Relaxed structures from a DFT study of the aqueous cleavage of the Ge-Si bond of GeHF2-SiH3 (a cluster model of SiGe) by water; 3 further explicit waters

They can include metastable forms and fragments. Learned potentials proposed many of the starting structures.

The reactants' complex (2 F, 1 Ge, 12 H, 4 O and 1 Si atoms, singlet), relaxed in B3LYP-D4 in a continuum of water:
20
pbc="F F F"
F -2.002 -2.037 2.569
Ge -1.284 -0.65 1.625
F -0.712 -1.666 0.264
Si 0.543 0.097 2.973
O 2.099 0.445 -0.899
O 0.851 -0.816 -2.985
O -0.31 1.12 0.074
O -1.522 0.421 -2.32
H -2.555 0.069 1.174
H 1.786 -0.175 2.215
H 0.373 1.549 3.209
H 0.537 -0.646 4.255
H 0.624 0.941 -0.227
H 2.509 -0.222 -0.327
H 1.751 -0.057 -1.679
H 1.127 -0.524 -3.867
H -1.204 0.717 -1.434
H -0.338 2.048 0.353
H -0.038 -0.408 -2.842
H -2.235 -0.207 -2.132

The products' complex (2 F, 1 Ge, 12 H, 4 O and 1 Si atoms, singlet), relaxed in B3LYP-D4 in a continuum of water:
20
pbc="F F F"
F 0.986 0.599 0.924
Ge -0.587 1.35 1.28
F -0.02 1.863 2.952
Si 2.506 0.935 -1.983
O -0.59 -1.827 -1.134
O -1.14 -2.522 1.422
O -1.75 0.143 1.924
O -1.209 0.639 -0.581
H -0.885 2.744 0.758
H 2.173 -0.496 -1.782
H 3.228 1.086 -3.273
H 1.261 1.74 -2.033
H -0.742 -2.217 -0.234
H 0.365 -1.903 -1.291
H -1.945 -3.051 1.525
H -1.405 -1.6 1.65
H -1.785 0.21 2.893
H 3.377 1.415 -0.884
H -0.892 1.205 -1.304
H -0.945 -0.313 -0.828

An intermediate (2 F, 1 Ge, 12 H, 4 O and 1 Si atoms, singlet), relaxed in B3LYP-D4 in a continuum of water:
20
pbc="F F F"
F 1.728 -0.097 3.07
Ge 1.206 0.384 1.356
F 0.025 -0.993 1.303
Si 0.194 2.501 1.809
O 1.157 -1.386 -2.309
O -2.134 0.336 -1.246
O -1.075 -2.218 -0.887
O 0.523 0.782 -0.777
H 2.5 -0.023 0.652
H -1.184 2.47 1.265
H 0.996 3.542 1.123
H 0.173 2.743 3.271
H 1.951 -1.863 -2.023
H 0.406 -1.871 -1.898
H -2.709 0.569 -0.502
H -1.982 -0.631 -1.157
H -0.713 -1.954 -0.016
H -1.477 -3.091 -0.758
H -0.459 0.739 -0.912
H 0.873 0.062 -1.363

An intermediate (2 F, 1 Ge, 12 H, 4 O and 1 Si atoms, singlet), relaxed in B3LYP-D4 in a continuum of water:
20
pbc="F F F"
F 1.839 -1.096 -1.02
Ge 1.181 0.684 -1.561
F 0.614 2.498 -1.911
Si -1.019 -0.119 -2.034
O 0.296 -0.103 1.988
O 1.511 1.202 0.191
O 0.637 -2.387 0.902
O -2.232 0.502 1.985
H 2.399 0.831 -2.481
H -1.967 0.569 -1.121
H -1.37 0.229 -3.436
H -1.137 -1.586 -1.849
H -0.69 0.145 1.981
H 0.388 -1.071 1.645
H 1.324 2.153 0.267
H 0.781 0.477 1.273
H 1.262 -2.962 1.371
H 1.141 -2.007 0.133
H -2.519 0.795 1.104
H -2.439 1.245 2.575

A reactant or product on its own (2 F, 1 Ge, 2 H and 1 O atoms, singlet), relaxed in B3LYP-D4 in a continuum of water:
6
pbc="F F F"
O 1.254 0.544 0.25
Ge -0.351 -0.141 0.01
F -0.978 0.551 -1.487
F -1.309 0.734 1.197
H 1.971 -0.053 -0.027
H -0.587 -1.636 0.056
